Relaxed structures: Fm-3m Au(111) on Cmcm BaPdS2(010)

15 cells of Au(111) on 3 of BaPdS2(010), with [01-1] along [101]; the film is strained by +4.0% and −0.2% in the plane and −2.5% along its normal. The learned potential PET-MAD placed the film on the substrate, for up to three pairs of terminations. DFT then relaxed up to 6 Å on each side of the interface, with the rest of the substrate held and the rest of the film rigid, and the same atoms of each slab alone.

The interface (Au75Ba30Pd30S60), relaxed in r2SCAN+rVV10:
195
Lattice="5.6048 6.7771 0 -11.2096 6.7771 0 0 0 50.4" pbc="T T F"
Ba -4.21 3.394 7.179
Ba 1.395 3.394 7.179
Ba -4.21 10.171 7.179
S -1.403 1.616 7.512
S -7.008 5.174 7.515
S -1.403 5.174 7.515
S 4.202 5.174 7.515
S -7.008 8.393 7.512
S -1.403 8.393 7.512
Pd -0.004 0.007 8.562
Pd -8.404 6.783 8.566
Pd -5.609 6.784 8.562
Pd -2.799 6.783 8.566
Pd -0.004 6.784 8.562
Pd 2.806 6.783 8.566
S -4.205 5.168 9.633
S 1.4 5.168 9.633
S -9.808 8.397 9.633
S -4.203 8.397 9.633
S 1.401 8.397 9.633
S -4.205 11.945 9.633
Ba -1.399 3.389 10.21
Ba -7.004 10.166 10.21
Ba -1.399 10.166 10.21
Ba -9.808 6.777 12.337
Ba -4.204 6.777 12.337
Ba 1.401 6.777 12.337
S -1.401 1.78 12.913
S -7.006 4.997 12.913
S -1.401 4.997 12.913
S -7.006 8.557 12.913
S -1.401 8.557 12.913
S -7.006 11.774 12.913
Pd -5.605 3.389 13.942
Pd -2.802 3.389 13.942
Pd 0 3.389 13.942
Pd 2.802 3.389 13.942
Pd -5.605 10.166 13.942
Pd -2.802 10.166 13.942
S 1.401 1.78 14.97
S -4.204 4.997 14.97
S 1.401 4.997 14.97
S -4.204 8.557 14.97
S 1.401 8.557 14.97
S -4.204 11.774 14.97
Ba -7.006 6.777 15.546
Ba -1.401 6.777 15.546
Ba 4.204 6.777 15.546
Ba -4.204 3.389 17.67
Ba 1.401 3.389 17.67
Ba -4.204 10.166 17.67
S -1.401 1.609 18.247
S -7.006 5.168 18.247
S -1.401 5.168 18.247
S 4.204 5.168 18.247
S -7.006 8.386 18.247
S -1.401 8.386 18.247
Pd 0 0 19.275
Pd -8.407 6.777 19.275
Pd -5.605 6.777 19.275
Pd -2.802 6.777 19.275
Pd 0 6.777 19.275
Pd 2.802 6.777 19.275
S -4.204 5.168 20.303
S 1.401 5.168 20.303
S -9.808 8.386 20.303
S -4.204 8.386 20.303
S 1.401 8.386 20.303
S -4.204 11.945 20.303
Ba -1.401 3.389 20.88
Ba -7.006 10.166 20.88
Ba -1.401 10.166 20.88
Ba -9.808 6.777 23.003
Ba -4.204 6.777 23.003
Ba 1.401 6.777 23.003
S -1.401 1.78 23.58
S -7.006 4.997 23.58
S -1.401 4.997 23.58
S -7.006 8.557 23.58
S -1.401 8.557 23.58
S -7.006 11.774 23.58
Pd -5.605 3.389 24.608
Pd -2.802 3.389 24.608
Pd 0 3.389 24.608
Pd 2.802 3.389 24.608
Pd -5.605 10.166 24.608
Pd -2.802 10.166 24.608
S 1.401 1.78 25.636
S -4.204 4.997 25.636
S 1.401 4.997 25.636
S -4.204 8.557 25.636
S 1.401 8.557 25.636
S -4.204 11.774 25.636
Ba -7.006 6.777 26.213
Ba -1.401 6.777 26.213
Ba 4.204 6.777 26.213
Ba 1.406 3.401 28.314
Ba -4.207 3.369 28.368
Ba -4.189 10.18 28.358
S 4.216 5.163 28.845
S -1.471 1.586 28.855
S -6.966 5.164 28.882
S -1.449 5.178 28.894
S -6.91 8.349 28.863
S -1.368 8.339 28.933
Pd -0.004 0.021 29.917
Pd -8.38 6.795 29.928
Pd 0.003 6.708 30.033
Pd 2.81 6.724 30.002
Pd -5.584 6.753 30.044
Pd -2.789 6.774 30.067
S -9.813 8.387 30.907
S 1.467 5.105 31.045
S -4.191 12.088 31.078
S -4.148 5.199 31.167
S 1.391 8.209 31.184
S -4.249 8.342 31.152
Ba -1.345 3.348 31.316
Ba -7.02 10.15 31.303
Ba -1.424 10.178 31.346
Au -3.694 5.437 33.719
Au 1.086 7.442 33.742
Au -4.896 8.221 33.72
Au 2.118 4.68 33.815
Au -9.697 6.258 33.76
Au -6.724 5.949 33.936
Au 4.151 6.835 33.914
Au -1.849 7.744 33.944
Au 0.463 2.249 33.951
Au -0.744 5.118 34.015
Au -7.885 8.565 34.013
Au -2.562 2.734 34.128
Au 0.035 10.07 34.133
Au -3.024 10.405 34.1
Au -6.006 10.934 34.127
Au 2.476 6.302 36.184
Au -3.514 7.19 36.164
Au -6.41 7.666 36.238
Au -1.18 1.746 36.303
Au 0.636 4.021 36.254
Au -2.394 4.561 36.267
Au -5.316 4.994 36.291
Au -8.332 5.417 36.268
Au -0.424 6.774 36.266
Au -9.45 8.043 36.286
Au 1.405 8.965 36.327
Au -1.617 9.426 36.325
Au -4.617 9.853 36.317
Au -7.691 10.381 36.263
Au -5.691 12.634 36.293
Au 0.161 0.77 38.562
Au 2.03 3.029 38.562
Au -0.96 3.481 38.562
Au -3.949 3.933 38.562
Au -6.938 4.385 38.562
Au 3.898 5.288 38.562
Au 0.909 5.74 38.562
Au -2.08 6.192 38.562
Au -5.07 6.644 38.562
Au -8.059 7.096 38.562
Au 2.777 7.999 38.562
Au -0.212 8.451 38.562
Au -3.201 8.903 38.562
Au -6.191 9.354 38.562
Au -4.322 11.614 38.562
Au 0.412 2.44 40.866
Au -2.577 2.892 40.866
Au 2.281 4.699 40.866
Au -0.709 5.151 40.866
Au -3.698 5.603 40.866
Au -6.687 6.055 40.866
Au -9.676 6.506 40.866
Au 4.149 6.958 40.866
Au 1.16 7.41 40.866
Au -1.83 7.862 40.866
Au -4.819 8.314 40.866
Au -7.808 8.766 40.866
Au 0.039 10.121 40.866
Au -2.951 10.573 40.866
Au -5.94 11.025 40.866
Au -1.204 1.853 43.222
Au 0.664 4.112 43.222
Au -2.325 4.564 43.222
Au -5.314 5.016 43.222
Au -8.304 5.468 43.222
Au 2.532 6.372 43.222
Au -0.457 6.823 43.222
Au -3.446 7.275 43.222
Au -6.435 7.727 43.222
Au -9.425 8.179 43.222
Au 1.411 9.082 43.222
Au -1.578 9.534 43.222
Au -4.567 9.986 43.222
Au -7.556 10.438 43.222
Au -5.688 12.697 43.222

The strained slab of Fm-3m Au(111) alone (Au75), relaxed in r2SCAN+rVV10:
75
Lattice="5.6048 6.7771 0 -11.2096 6.7771 0 0 0 22.4" pbc="T T F"
Au 0.382 2.304 6.581
Au -2.611 2.76 6.583
Au 2.235 4.576 6.576
Au -0.745 5.017 6.574
Au -3.734 5.472 6.584
Au -6.727 5.921 6.584
Au -9.713 6.369 6.582
Au 4.114 6.826 6.582
Au 1.117 7.287 6.583
Au -1.867 7.731 6.584
Au -4.858 8.179 6.583
Au -7.849 8.634 6.574
Au 0.001 9.993 6.583
Au -2.991 10.438 6.583
Au -5.981 10.89 6.584
Au -1.238 1.751 8.904
Au 0.629 4.008 8.906
Au -2.359 4.463 8.904
Au -5.348 4.914 8.905
Au -8.337 5.363 8.905
Au 2.497 6.273 8.904
Au -0.49 6.721 8.905
Au -3.479 7.173 8.905
Au -6.47 7.625 8.904
Au -9.458 8.072 8.906
Au 1.378 8.982 8.905
Au -1.611 9.433 8.904
Au -4.602 9.882 8.905
Au -7.595 10.337 8.903
Au -5.722 12.592 8.905
Au 0.143 0.742 11.2
Au 2.011 3.001 11.2
Au -0.978 3.453 11.2
Au -3.967 3.905 11.2
Au -6.956 4.356 11.2
Au 3.88 5.26 11.2
Au 0.89 5.712 11.2
Au -2.099 6.164 11.2
Au -5.088 6.616 11.2
Au -8.077 7.067 11.2
Au 2.759 7.971 11.2
Au -0.23 8.423 11.2
Au -3.22 8.875 11.2
Au -6.209 9.326 11.2
Au -4.341 11.585 11.2
Au 0.394 2.412 13.505
Au -2.595 2.864 13.505
Au 2.262 4.671 13.505
Au -0.727 5.123 13.505
Au -3.716 5.575 13.505
Au -6.705 6.027 13.505
Au -9.694 6.478 13.505
Au 4.131 6.93 13.505
Au 1.141 7.382 13.505
Au -1.848 7.834 13.505
Au -4.837 8.286 13.505
Au -7.826 8.738 13.505
Au 0.02 10.093 13.505
Au -2.969 10.545 13.505
Au -5.958 10.996 13.505
Au -1.223 1.825 15.861
Au 0.646 4.084 15.861
Au -2.344 4.536 15.861
Au -5.333 4.988 15.861
Au -8.322 5.44 15.861
Au 2.514 6.343 15.861
Au -0.475 6.795 15.861
Au -3.465 7.247 15.861
Au -6.454 7.699 15.861
Au -9.443 8.151 15.861
Au 1.393 9.054 15.861
Au -1.596 9.506 15.861
Au -4.586 9.958 15.861
Au -7.575 10.41 15.861
Au -5.706 12.669 15.861
